Relaxed structures from a DFT study of GaEt3 adsorbed on bare NiSi(010), in the setting Pnma, whose b is the shortest axis

They can include metastable forms and reference structures, such as a clean host or a free molecule. Learned potentials proposed many of the starting structures, and made any amorphous part.

A slab (C6GaH15Ni40Si40), relaxed in r2SCAN+rVV10 with the first 32 atoms held:
102
Lattice="10.1792 0 0 0 11.0949 0 0 0 28" pbc="T T F"
Si 4.181 0.468 5
Si 9.271 0.468 5
Si 1.636 2.305 5
Si 6.726 2.305 5
Ni 5.048 3.819 5
Ni 10.138 3.819 5
Ni 2.503 4.502 5
Ni 7.593 4.502 5
Si 4.181 6.016 5
Si 9.271 6.016 5
Si 1.636 7.853 5
Si 6.726 7.853 5
Ni 5.048 9.367 5
Ni 10.138 9.367 5
Ni 2.503 10.049 5
Ni 7.593 10.049 5
Ni 2.586 1.046 6.674
Ni 7.676 1.046 6.674
Ni 0.041 1.728 6.674
Ni 5.131 1.728 6.674
Si 3.453 3.242 6.674
Si 8.543 3.242 6.674
Si 0.908 5.079 6.674
Si 5.998 5.079 6.674
Ni 2.586 6.593 6.674
Ni 7.676 6.593 6.674
Ni 0.041 7.276 6.674
Ni 5.131 7.276 6.674
Si 3.453 8.79 6.674
Si 8.543 8.79 6.674
Si 0.908 10.627 6.674
Si 5.998 10.627 6.674
Si 4.173 5.841 8.193
Si 9.268 5.855 8.198
Si 1.631 8.018 8.19
Si 6.732 8.023 8.194
Ni 10.105 9.463 8.343
Si 4.173 0.562 8.411
Si 9.269 0.578 8.438
Si 1.609 2.204 8.41
Si 6.715 2.211 8.419
Ni 5.021 3.72 8.387
Ni 10.116 3.723 8.358
Ni 2.464 4.383 8.404
Ni 7.564 4.403 8.377
Ni 5.021 9.464 8.352
Ni 2.485 10.14 8.377
Ni 7.579 10.151 8.367
Ni 2.573 6.602 9.618
Ni 7.671 6.625 9.636
Ni 0.043 7.259 9.643
Ni 5.133 7.256 9.62
Si 0.842 5.138 9.925
Si 5.965 5.163 9.912
Si 3.437 8.698 9.899
Si 8.526 8.736 9.917
Ni 2.544 1.068 10.175
Ni 7.652 1.106 10.231
Ni 5.082 1.682 10.229
Si 3.408 3.272 10.225
Si 8.662 3.343 10.21
Si 0.914 10.55 10.165
Si 6.06 10.551 10.165
Ni 0.027 1.673 10.287
Ni 7.567 4.929 11.481
Si 1.731 7.477 11.547
Ni 5.016 8.92 11.514
Ni 10.096 8.931 11.545
Si 6.676 2.765 11.564
Ni 4.953 4.165 11.583
Ni 2.421 4.983 11.551
Si 4.279 6.4 11.575
Si 9.268 6.517 11.576
Si 6.815 7.483 11.595
Ni 2.433 9.68 11.577
Ni 7.537 9.701 11.621
Si 4.142 11.087 11.576
Si 9.235 0.048 11.686
Si 1.589 2.662 11.799
Ni 10.108 4.279 11.76
H 2.018 0.852 13.408
C 1.921 1.936 13.524
Ga 1 5.489 13.54
H 4.052 2.311 13.742
H 9.288 3.498 13.75
H 0.997 2.093 14.089
C 3.118 2.506 14.277
C 9.657 4.352 14.338
H 3.045 3.593 14.393
H 8.814 5.046 14.394
H 2.694 7.123 14.537
H 0.498 8.372 14.606
C 1.793 6.651 14.933
H 3.207 2.068 15.275
C 0.785 7.693 15.415
H 0.82 3.32 15.747
C 10.076 3.903 15.74
H 2.1 5.994 15.754
H 10.046 7.233 15.79
H 9.3 3.286 16.202
H 1.199 8.304 16.223
H 0.061 4.766 16.387

A slab (C6GaH15Ni40Si40), relaxed in r2SCAN+rVV10 with the first 32 atoms held:
102
Lattice="10.1792 0 0 0 11.0949 0 0 0 28" pbc="T T F"
Si 4.181 0.468 5
Si 9.271 0.468 5
Si 1.636 2.305 5
Si 6.726 2.305 5
Ni 5.048 3.819 5
Ni 10.138 3.819 5
Ni 2.503 4.502 5
Ni 7.593 4.502 5
Si 4.181 6.016 5
Si 9.271 6.016 5
Si 1.636 7.853 5
Si 6.726 7.853 5
Ni 5.048 9.367 5
Ni 10.138 9.367 5
Ni 2.503 10.049 5
Ni 7.593 10.049 5
Ni 2.586 1.046 6.674
Ni 7.676 1.046 6.674
Ni 0.041 1.728 6.674
Ni 5.131 1.728 6.674
Si 3.453 3.242 6.674
Si 8.543 3.242 6.674
Si 0.908 5.079 6.674
Si 5.998 5.079 6.674
Ni 2.586 6.593 6.674
Ni 7.676 6.593 6.674
Ni 0.041 7.276 6.674
Ni 5.131 7.276 6.674
Si 3.453 8.79 6.674
Si 8.543 8.79 6.674
Si 0.908 10.627 6.674
Si 5.998 10.627 6.674
Si 4.182 5.848 8.184
Si 9.271 5.854 8.199
Si 1.63 8.023 8.196
Si 6.715 8.026 8.198
Ni 2.469 4.414 8.332
Si 4.163 0.579 8.409
Si 9.272 0.567 8.419
Si 1.622 2.223 8.397
Si 6.713 2.211 8.414
Ni 5.03 3.724 8.373
Ni 10.115 3.728 8.371
Ni 7.563 4.407 8.357
Ni 5.002 9.483 8.412
Ni 10.113 9.476 8.397
Ni 2.483 10.145 8.369
Ni 7.581 10.146 8.365
Ni 2.577 6.601 9.609
Ni 7.672 6.616 9.632
Ni 0.039 7.249 9.643
Ni 5.102 7.259 9.613
Si 0.893 5.138 9.922
Si 5.973 5.163 9.907
Si 8.504 8.707 9.93
Si 3.338 8.709 9.99
Ni 7.647 1.109 10.22
Ni 2.546 1.153 10.208
Ni 0.025 1.675 10.236
Ni 5.08 1.675 10.246
Si 8.592 3.323 10.181
Si 3.475 3.351 10.163
Si 1.098 10.485 10.25
Si 6.085 10.554 10.185
Si 4.045 11.011 11.433
Ni 7.551 4.944 11.524
Ni 5.022 8.897 11.49
Ni 10.119 8.92 11.505
Si 9.246 11.092 11.514
Si 6.685 2.755 11.624
Ni 4.984 4.173 11.597
Ni 10.071 4.196 11.627
Ni 2.477 4.975 11.551
Si 4.318 6.388 11.572
Si 9.345 6.407 11.599
Si 1.68 7.342 11.577
Si 6.82 7.436 11.602
Si 1.601 2.777 11.659
Ni 7.53 9.669 11.666
Ni 2.455 9.52 11.983
H 6.925 10.815 13.315
H 1.337 11.053 13.413
Ga 4.103 9.537 13.797
C 1.857 10.198 13.867
H 4.81 0.986 14.009
H 0.044 8.995 13.952
C 6.625 10.959 14.371
C 5.118 0.045 14.479
H 6.04 7.097 14.478
H 3.486 7.164 14.514
C 0.885 9.275 14.595
H 2.486 10.704 14.622
H 7.189 0.738 14.714
H 1.357 8.345 14.915
H 6.982 10.086 14.921
C 4.094 7.942 14.983
C 5.471 7.408 15.359
H 4.822 0.123 15.532
H 0.465 9.762 15.483
H 6.068 8.157 15.884
H 3.557 8.27 15.882
H 5.394 6.536 16.016

A slab (C6GaH15Ni40Si40), relaxed in r2SCAN+rVV10 with the first 32 atoms held:
102
Lattice="10.1792 0 0 0 11.0949 0 0 0 28" pbc="T T F"
Si 4.181 0.468 5
Si 9.271 0.468 5
Si 1.636 2.305 5
Si 6.726 2.305 5
Ni 5.048 3.819 5
Ni 10.138 3.819 5
Ni 2.503 4.502 5
Ni 7.593 4.502 5
Si 4.181 6.016 5
Si 9.271 6.016 5
Si 1.636 7.853 5
Si 6.726 7.853 5
Ni 5.048 9.367 5
Ni 10.138 9.367 5
Ni 2.503 10.049 5
Ni 7.593 10.049 5
Ni 2.586 1.046 6.674
Ni 7.676 1.046 6.674
Ni 0.041 1.728 6.674
Ni 5.131 1.728 6.674
Si 3.453 3.242 6.674
Si 8.543 3.242 6.674
Si 0.908 5.079 6.674
Si 5.998 5.079 6.674
Ni 2.586 6.593 6.674
Ni 7.676 6.593 6.674
Ni 0.041 7.276 6.674
Ni 5.131 7.276 6.674
Si 3.453 8.79 6.674
Si 8.543 8.79 6.674
Si 0.908 10.627 6.674
Si 5.998 10.627 6.674
Si 4.178 5.846 8.189
Si 9.274 5.841 8.18
Si 1.623 8.029 8.194
Si 6.719 8.034 8.187
Ni 7.559 4.407 8.34
Si 4.177 0.57 8.414
Si 9.255 0.58 8.409
Si 1.626 2.205 8.416
Si 6.711 2.22 8.394
Ni 5.023 3.722 8.378
Ni 10.122 3.719 8.368
Ni 2.471 4.401 8.355
Ni 5.022 9.486 8.41
Ni 10.09 9.486 8.417
Ni 2.489 10.148 8.37
Ni 7.572 10.151 8.376
Ni 2.579 6.611 9.619
Ni 7.664 6.602 9.586
Ni 0.01 7.255 9.607
Ni 5.126 7.251 9.619
Si 0.881 5.158 9.906
Si 5.973 5.151 9.911
Si 3.408 8.697 9.923
Si 8.421 8.705 9.99
Ni 2.555 1.112 10.233
Ni 7.636 1.158 10.209
Ni 5.105 1.67 10.229
Ni 10.175 1.67 10.245
Si 3.495 3.326 10.186
Si 8.596 3.353 10.167
Si 0.994 10.556 10.196
Si 6.216 10.474 10.28
Si 9.124 11.006 11.44
Ni 2.46 4.954 11.527
Ni 7.57 4.981 11.529
Ni 5.029 8.9 11.497
Ni 10.114 8.898 11.472
Si 4.149 11.058 11.487
Si 1.596 2.759 11.643
Si 6.675 2.808 11.592
Ni 4.972 4.221 11.624
Ni 10.081 4.187 11.615
Si 4.245 6.435 11.592
Si 9.405 6.397 11.571
Si 6.766 7.317 11.562
Si 1.721 7.413 11.598
Ni 2.437 9.643 11.668
Ni 7.547 9.486 12
H 5.958 0.665 13.373
H 1.866 10.726 13.521
Ga 9.237 9.562 13.773
H 9.936 1.047 13.893
H 6.115 9.315 13.909
C 6.999 9.957 13.992
C 6.601 0.316 14.188
H 7.466 0.983 14.217
C 10.139 0.13 14.456
C 1.46 10.962 14.522
H 8.889 7.173 14.589
H 0.418 7.573 14.607
H 2.029 0.733 14.877
C 9.606 7.947 14.877
H 7.438 9.586 14.936
H 6.04 0.461 15.118
H 1.7 10.111 15.162
H 9.729 0.295 15.459
C 9.527 8.25 16.371
H 8.533 8.594 16.669
H 0.059 9.026 16.667
H 9.749 7.363 16.972

A slab (C6GaH15Ni40Si40), relaxed in r2SCAN+rVV10 with the first 32 atoms held:
102
Lattice="10.1792 0 0 0 11.0949 0 0 0 28" pbc="T T F"
Si 4.181 0.468 5
Si 9.271 0.468 5
Si 1.636 2.305 5
Si 6.726 2.305 5
Ni 5.048 3.819 5
Ni 10.138 3.819 5
Ni 2.503 4.502 5
Ni 7.593 4.502 5
Si 4.181 6.016 5
Si 9.271 6.016 5
Si 1.636 7.853 5
Si 6.726 7.853 5
Ni 5.048 9.367 5
Ni 10.138 9.367 5
Ni 2.503 10.049 5
Ni 7.593 10.049 5
Ni 2.586 1.046 6.674
Ni 7.676 1.046 6.674
Ni 0.041 1.728 6.674
Ni 5.131 1.728 6.674
Si 3.453 3.242 6.674
Si 8.543 3.242 6.674
Si 0.908 5.079 6.674
Si 5.998 5.079 6.674
Ni 2.586 6.593 6.674
Ni 7.676 6.593 6.674
Ni 0.041 7.276 6.674
Ni 5.131 7.276 6.674
Si 3.453 8.79 6.674
Si 8.543 8.79 6.674
Si 0.908 10.627 6.674
Si 5.998 10.627 6.674
Si 4.18 5.84 8.176
Si 9.271 5.847 8.192
Si 1.632 8.028 8.193
Si 6.716 8.035 8.191
Ni 2.466 4.412 8.329
Si 4.16 0.572 8.398
Si 9.273 0.566 8.422
Si 1.618 2.224 8.392
Si 6.714 2.204 8.417
Ni 5.032 3.723 8.375
Ni 10.111 3.722 8.366
Ni 7.564 4.397 8.367
Ni 4.997 9.486 8.41
Ni 10.117 9.477 8.397
Ni 2.479 10.147 8.383
Ni 7.578 10.151 8.379
Ni 2.575 6.597 9.595
Ni 7.672 6.615 9.613
Ni 0.043 7.241 9.631
Ni 5.1 7.263 9.589
Si 0.89 5.129 9.916
Si 5.967 5.175 9.902
Si 8.521 8.698 9.914
Si 3.338 8.699 9.995
Ni 7.638 1.097 10.235
Ni 2.539 1.166 10.201
Ni 0.024 1.661 10.242
Ni 5.069 1.678 10.204
Si 8.611 3.315 10.191
Si 3.473 3.353 10.164
Si 6.054 10.554 10.205
Si 1.116 10.475 10.289
Si 3.985 10.976 11.407
Ni 7.553 4.948 11.505
Ni 2.475 4.979 11.545
Ni 5.013 8.856 11.521
Ni 10.123 8.908 11.51
Si 9.241 11.092 11.546
Si 6.665 2.77 11.581
Ni 4.976 4.198 11.596
Ni 10.076 4.209 11.639
Si 4.303 6.417 11.554
Si 9.338 6.413 11.592
Si 1.656 7.298 11.567
Si 6.845 7.442 11.593
Ni 7.537 9.668 11.62
Si 1.601 2.779 11.663
Ni 2.476 9.429 12.04
H 5.525 0.612 13.252
H 1.487 10.912 13.573
Ga 3.994 8.878 13.878
H 10.128 8.985 13.908
C 1.893 9.967 13.959
C 5.144 0.529 14.281
H 4.125 0.931 14.287
H 5.546 6.156 14.37
H 3.036 6.52 14.444
C 0.797 9.116 14.59
H 6.238 9.808 14.695
H 1.145 8.115 14.849
C 5.215 10.191 14.77
H 2.571 10.317 14.756
H 5.759 1.218 14.871
C 3.722 7.215 14.935
C 5.05 6.538 15.267
H 0.406 9.582 15.501
H 5.748 7.229 15.749
H 4.94 10.13 15.83
H 4.914 5.689 15.944
H 3.231 7.548 15.859

A slab (C6GaH15Ni40Si40), relaxed in r2SCAN+rVV10 with the first 32 atoms held:
102
Lattice="10.1792 0 0 0 11.0949 0 0 0 28" pbc="T T F"
Si 4.181 0.468 5
Si 9.271 0.468 5
Si 1.636 2.305 5
Si 6.726 2.305 5
Ni 5.048 3.819 5
Ni 10.138 3.819 5
Ni 2.503 4.502 5
Ni 7.593 4.502 5
Si 4.181 6.016 5
Si 9.271 6.016 5
Si 1.636 7.853 5
Si 6.726 7.853 5
Ni 5.048 9.367 5
Ni 10.138 9.367 5
Ni 2.503 10.049 5
Ni 7.593 10.049 5
Ni 2.586 1.046 6.674
Ni 7.676 1.046 6.674
Ni 0.041 1.728 6.674
Ni 5.131 1.728 6.674
Si 3.453 3.242 6.674
Si 8.543 3.242 6.674
Si 0.908 5.079 6.674
Si 5.998 5.079 6.674
Ni 2.586 6.593 6.674
Ni 7.676 6.593 6.674
Ni 0.041 7.276 6.674
Ni 5.131 7.276 6.674
Si 3.453 8.79 6.674
Si 8.543 8.79 6.674
Si 0.908 10.627 6.674
Si 5.998 10.627 6.674
Si 4.173 5.866 8.2
Si 9.283 5.853 8.195
Si 1.647 8 8.21
Si 6.703 8.022 8.2
Ni 2.472 4.414 8.339
Ni 2.483 10.141 8.348
Si 9.271 0.55 8.415
Si 4.153 0.572 8.415
Si 1.641 2.197 8.438
Si 6.71 2.224 8.398
Ni 5.027 3.738 8.373
Ni 10.13 3.722 8.363
Ni 7.568 4.411 8.351
Ni 4.998 9.479 8.41
Ni 10.121 9.457 8.371
Ni 7.568 10.146 8.387
Ni 7.679 6.609 9.616
Ni 2.594 6.609 9.685
Ni 0.043 7.248 9.651
Ni 5.107 7.259 9.659
Si 0.891 5.137 9.918
Si 5.973 5.169 9.906
Si 8.522 8.703 9.895
Si 3.354 8.752 9.966
Si 3.449 3.315 10.146
Si 8.615 3.316 10.147
Ni 7.629 1.097 10.198
Ni 0.031 1.667 10.219
Ni 5.086 1.72 10.181
Si 1.059 10.5 10.216
Si 5.934 10.639 10.193
Ni 2.586 1.102 10.295
Si 9.217 0.042 11.53
Ni 2.447 4.894 11.536
Ni 7.563 4.93 11.498
Ni 5.019 8.951 11.484
Ni 10.088 8.957 11.498
Ni 7.504 9.745 11.53
Si 6.708 2.762 11.553
Ni 4.978 4.135 11.569
Ni 10.076 4.16 11.617
Si 4.278 6.32 11.579
Si 9.361 6.374 11.603
Si 1.641 7.416 11.577
Si 6.858 7.513 11.556
Si 1.588 2.712 11.672
Si 4.152 0.1 11.868
Ni 2.462 9.636 11.909
Ga 3.643 8.202 13.315
H 1.383 0.132 13.433
H 5.876 0.897 13.407
C 4.799 0.736 13.546
H 4.26 2.844 13.472
C 1.857 10.288 13.752
H 10.166 9.155 13.873
C 4.149 1.978 14.141
H 4.717 10.99 14.244
H 3.079 1.841 14.307
H 2.661 10.573 14.435
C 0.846 9.427 14.5
H 5.738 6.556 14.842
H 1.273 8.486 14.859
H 4.611 2.249 15.094
H 6.163 8.242 15.097
C 4.02 7.847 15.21
C 5.48 7.45 15.416
H 0.447 9.961 15.372
H 3.344 7.05 15.534
H 3.759 8.743 15.78
H 5.688 7.238 16.468

A slab (C6GaH15Ni40Si40), relaxed in r2SCAN+rVV10 with the first 32 atoms held:
102
Lattice="10.1792 0 0 0 11.0949 0 0 0 28" pbc="T T F"
Si 4.181 0.468 5
Si 9.271 0.468 5
Si 1.636 2.305 5
Si 6.726 2.305 5
Ni 5.048 3.819 5
Ni 10.138 3.819 5
Ni 2.503 4.502 5
Ni 7.593 4.502 5
Si 4.181 6.016 5
Si 9.271 6.016 5
Si 1.636 7.853 5
Si 6.726 7.853 5
Ni 5.048 9.367 5
Ni 10.138 9.367 5
Ni 2.503 10.049 5
Ni 7.593 10.049 5
Ni 2.586 1.046 6.674
Ni 7.676 1.046 6.674
Ni 0.041 1.728 6.674
Ni 5.131 1.728 6.674
Si 3.453 3.242 6.674
Si 8.543 3.242 6.674
Si 0.908 5.079 6.674
Si 5.998 5.079 6.674
Ni 2.586 6.593 6.674
Ni 7.676 6.593 6.674
Ni 0.041 7.276 6.674
Ni 5.131 7.276 6.674
Si 3.453 8.79 6.674
Si 8.543 8.79 6.674
Si 0.908 10.627 6.674
Si 5.998 10.627 6.674
Si 4.183 5.851 8.197
Si 9.271 5.85 8.187
Si 1.623 8.025 8.199
Si 6.724 8.02 8.196
Ni 7.557 4.415 8.329
Si 4.186 0.565 8.423
Si 9.248 0.575 8.402
Si 1.625 2.21 8.414
Si 6.71 2.223 8.399
Ni 5.024 3.726 8.369
Ni 10.12 3.725 8.375
Ni 2.474 4.402 8.364
Ni 5.027 9.471 8.386
Ni 10.089 9.482 8.41
Ni 2.493 10.146 8.369
Ni 7.57 10.144 8.374
Ni 2.583 6.614 9.625
Ni 7.666 6.599 9.612
Ni 5.134 7.244 9.639
Ni 0.01 7.263 9.624
Si 5.983 5.133 9.924
Si 0.878 5.169 9.908
Si 3.432 8.702 9.916
Si 8.425 8.709 9.994
Ni 2.556 1.103 10.227
Ni 7.627 1.152 10.21
Ni 5.109 1.661 10.249
Ni 10.166 1.685 10.222
Si 3.515 3.319 10.187
Si 8.555 3.352 10.16
Si 0.986 10.56 10.18
Si 6.161 10.489 10.254
Si 9.131 11.034 11.424
Ni 2.462 4.943 11.516
Ni 5.026 8.908 11.515
Ni 10.114 8.918 11.49
Si 1.588 2.759 11.602
Ni 4.985 4.199 11.635
Ni 10.067 4.175 11.593
Ni 7.563 4.971 11.556
Si 4.255 6.411 11.597
Si 9.401 6.393 11.589
Si 6.777 7.345 11.58
Si 1.724 7.441 11.587
Ni 2.441 9.661 11.628
Si 4.138 11.094 11.569
Si 6.689 2.769 11.67
Ni 7.542 9.531 11.975
H 6.345 10.995 13.422
H 9.635 1.372 13.705
Ga 9.243 9.812 13.737
H 0.933 0.463 13.943
C 6.953 10.197 13.866
H 5.258 8.844 14.033
C 10.058 0.513 14.238
H 1.348 7.694 14.491
C 6.099 9.197 14.638
H 7.551 10.773 14.597
H 9.037 7.469 14.721
H 6.667 8.312 14.934
C 9.542 8.375 15.064
C 0.833 8.106 15.362
H 5.682 9.646 15.546
H 1.369 9.015 15.649
C 9.921 0.726 15.747
H 9.019 8.713 15.967
H 8.876 0.823 16.051
H 0.254 1.64 16.063
H 0.951 7.386 16.178
H 0.169 10.991 16.314

A slab (C6GaH15Ni40Si40), relaxed in r2SCAN+rVV10 with the first 32 atoms held:
102
Lattice="10.1792 0 0 0 11.0949 0 0 0 28" pbc="T T F"
Si 4.181 0.468 5
Si 9.271 0.468 5
Si 1.636 2.305 5
Si 6.726 2.305 5
Ni 5.048 3.819 5
Ni 10.138 3.819 5
Ni 2.503 4.502 5
Ni 7.593 4.502 5
Si 4.181 6.016 5
Si 9.271 6.016 5
Si 1.636 7.853 5
Si 6.726 7.853 5
Ni 5.048 9.367 5
Ni 10.138 9.367 5
Ni 2.503 10.049 5
Ni 7.593 10.049 5
Ni 2.586 1.046 6.674
Ni 7.676 1.046 6.674
Ni 0.041 1.728 6.674
Ni 5.131 1.728 6.674
Si 3.453 3.242 6.674
Si 8.543 3.242 6.674
Si 0.908 5.079 6.674
Si 5.998 5.079 6.674
Ni 2.586 6.593 6.674
Ni 7.676 6.593 6.674
Ni 0.041 7.276 6.674
Ni 5.131 7.276 6.674
Si 3.453 8.79 6.674
Si 8.543 8.79 6.674
Si 0.908 10.627 6.674
Si 5.998 10.627 6.674
Si 4.191 5.828 8.181
Si 9.269 5.859 8.198
Si 1.619 8.043 8.175
Si 6.724 8.023 8.193
Si 4.173 0.57 8.418
Si 9.263 0.589 8.447
Si 1.612 2.208 8.408
Si 6.711 2.196 8.436
Ni 5.024 3.709 8.392
Ni 10.113 3.724 8.376
Ni 2.47 4.385 8.369
Ni 7.559 4.401 8.352
Ni 5.011 9.47 8.358
Ni 10.103 9.49 8.394
Ni 2.48 10.154 8.366
Ni 7.578 10.151 8.373
Ni 2.591 6.612 9.544
Ni 7.676 6.613 9.634
Ni 5.12 7.255 9.608
Ni 0.043 7.271 9.655
Si 0.887 5.164 9.887
Si 5.974 5.157 9.908
Si 3.411 8.716 9.916
Si 8.502 8.712 9.908
Ni 2.549 1.085 10.187
Si 3.413 3.287 10.209
Si 8.587 3.294 10.168
Si 0.906 10.607 10.201
Si 6.03 10.555 10.184
Ni 7.643 1.082 10.252
Ni 0.036 1.694 10.281
Ni 5.061 1.664 10.266
Ni 7.569 4.923 11.502
Ni 2.451 5.004 11.489
Si 1.72 7.387 11.485
Ni 5.015 8.91 11.51
Ni 10.108 8.962 11.52
Si 6.679 2.732 11.605
Ni 4.968 4.154 11.573
Ni 10.079 4.197 11.574
Si 4.3 6.395 11.565
Si 9.36 6.41 11.62
Si 6.806 7.435 11.598
Ni 7.526 9.67 11.599
Si 4.088 11.063 11.618
Ni 2.406 9.652 11.689
Si 9.185 0.145 11.791
Si 1.605 2.715 11.792
Ga 1.097 9.194 13.546
C 9.162 0.73 13.61
H 9.031 1.819 13.603
C 2.024 2.217 13.585
H 4.198 2.317 13.591
H 1.988 1.125 13.652
H 7.052 0.301 13.937
H 10.121 0.544 14.104
C 3.348 2.736 14.137
H 3.414 3.825 14.055
H 1.195 2.606 14.187
C 8.023 0.055 14.377
H 8.118 10.058 14.359
H 9.119 7.571 15.04
H 0.413 6.615 15.063
H 3.468 2.47 15.191
H 8 0.371 15.423
C 0.741 8.743 15.428
C 10.088 7.464 15.533
H 1.709 8.637 15.925
H 0.231 9.595 15.887
H 9.904 7.201 16.579

A slab (C6GaH15Ni40Si40), relaxed in r2SCAN+rVV10 with the first 32 atoms held:
102
Lattice="10.1792 0 0 0 11.0949 0 0 0 28" pbc="T T F"
Si 4.181 0.468 5
Si 9.271 0.468 5
Si 1.636 2.305 5
Si 6.726 2.305 5
Ni 5.048 3.819 5
Ni 10.138 3.819 5
Ni 2.503 4.502 5
Ni 7.593 4.502 5
Si 4.181 6.016 5
Si 9.271 6.016 5
Si 1.636 7.853 5
Si 6.726 7.853 5
Ni 5.048 9.367 5
Ni 10.138 9.367 5
Ni 2.503 10.049 5
Ni 7.593 10.049 5
Ni 2.586 1.046 6.674
Ni 7.676 1.046 6.674
Ni 0.041 1.728 6.674
Ni 5.131 1.728 6.674
Si 3.453 3.242 6.674
Si 8.543 3.242 6.674
Si 0.908 5.079 6.674
Si 5.998 5.079 6.674
Ni 2.586 6.593 6.674
Ni 7.676 6.593 6.674
Ni 0.041 7.276 6.674
Ni 5.131 7.276 6.674
Si 3.453 8.79 6.674
Si 8.543 8.79 6.674
Si 0.908 10.627 6.674
Si 5.998 10.627 6.674
Si 4.171 0.442 8.331
Si 9.284 0.459 8.322
Si 1.627 2.329 8.326
Si 6.708 2.348 8.284
Ni 5.023 3.828 8.343
Ni 7.582 4.532 8.32
Si 6.719 7.841 8.347
Ni 5.034 9.338 8.339
Ni 7.586 10.042 8.305
Ni 10.127 3.84 8.365
Ni 2.497 4.511 8.401
Si 4.176 6.025 8.356
Si 9.261 6.06 8.355
Si 1.622 7.841 8.356
Ni 10.13 9.358 8.356
Ni 2.49 10.028 8.388
Ni 7.665 1.052 9.883
Ni 2.583 1.084 9.981
Ni 0.039 1.727 10.024
Ni 5.164 1.705 9.954
Si 8.483 3.21 9.961
Si 6.043 5.058 10.025
Si 0.864 5.178 9.979
Ni 7.676 6.615 10.032
Si 8.518 8.795 10.014
Si 6.03 10.617 9.962
Si 0.864 10.7 9.99
Si 3.46 3.189 10.055
Ni 2.579 6.617 10.063
Ni 5.139 7.224 10.061
Ni 0.044 7.296 10.106
Si 3.463 8.722 10.051
Ni 10.086 3.803 11.404
Ni 2.468 10.117 11.388
Si 4.243 0.348 11.501
Ni 5.086 3.726 11.53
Ni 2.374 4.496 11.52
Ni 5.056 9.36 11.515
Ni 10.04 9.488 11.514
Ni 7.541 10.076 11.549
Ni 7.587 4.447 11.554
Si 4.188 5.781 11.575
Si 9.166 0.528 11.66
Si 1.618 2.319 11.721
Si 6.839 2.264 11.679
Si 6.777 7.92 11.693
Si 1.622 8.031 11.733
Si 9.202 6.036 11.774
Ga 0.673 4.949 13.282
H 1.695 0.564 13.485
C 1.778 1.658 13.509
C 2.01 7.695 13.582
H 3.039 8.056 13.713
H 3.938 1.657 13.819
H 2.077 6.631 13.843
H 0.884 2.017 14.035
H 3.164 3.171 14.245
C 3.033 2.086 14.263
H 1.049 9.502 14.312
H 0.031 8.07 14.408
C 1.058 8.43 14.522
H 9.134 3.175 15.056
C 0.474 4.739 15.233
H 8.475 4.8 15.162
H 2.996 1.758 15.306
C 9.274 4.151 15.529
H 1.278 4.096 15.599
H 1.351 8.298 15.567
H 0.596 5.72 15.697
H 9.126 4.018 16.604

The free adsorbate (C6GaH15), relaxed in r2SCAN+rVV10:
22
C6GaH15
Ga -0.272 0.331 -0.081
C 1.486 -2.03 0.565
C 0.066 -1.591 0.21
H 1.555 -3.113 0.71
H 2.199 -1.76 -0.215
H 1.833 -1.561 1.488
H -0.642 -1.921 0.979
H -0.271 -2.098 -0.703
C 2.575 1.291 -0.349
C 1.116 1.726 -0.216
H 2.733 0.679 -1.239
H 3.252 2.147 -0.424
H 2.898 0.696 0.507
H 0.99 2.362 0.67
H 0.829 2.369 -1.057
C -3.201 -0.161 0.028
C -2.15 0.909 -0.27
H -3.074 -1.037 -0.611
H -3.134 -0.512 1.06
H -4.221 0.204 -0.122
H -2.304 1.789 0.365
H -2.265 1.281 -1.295
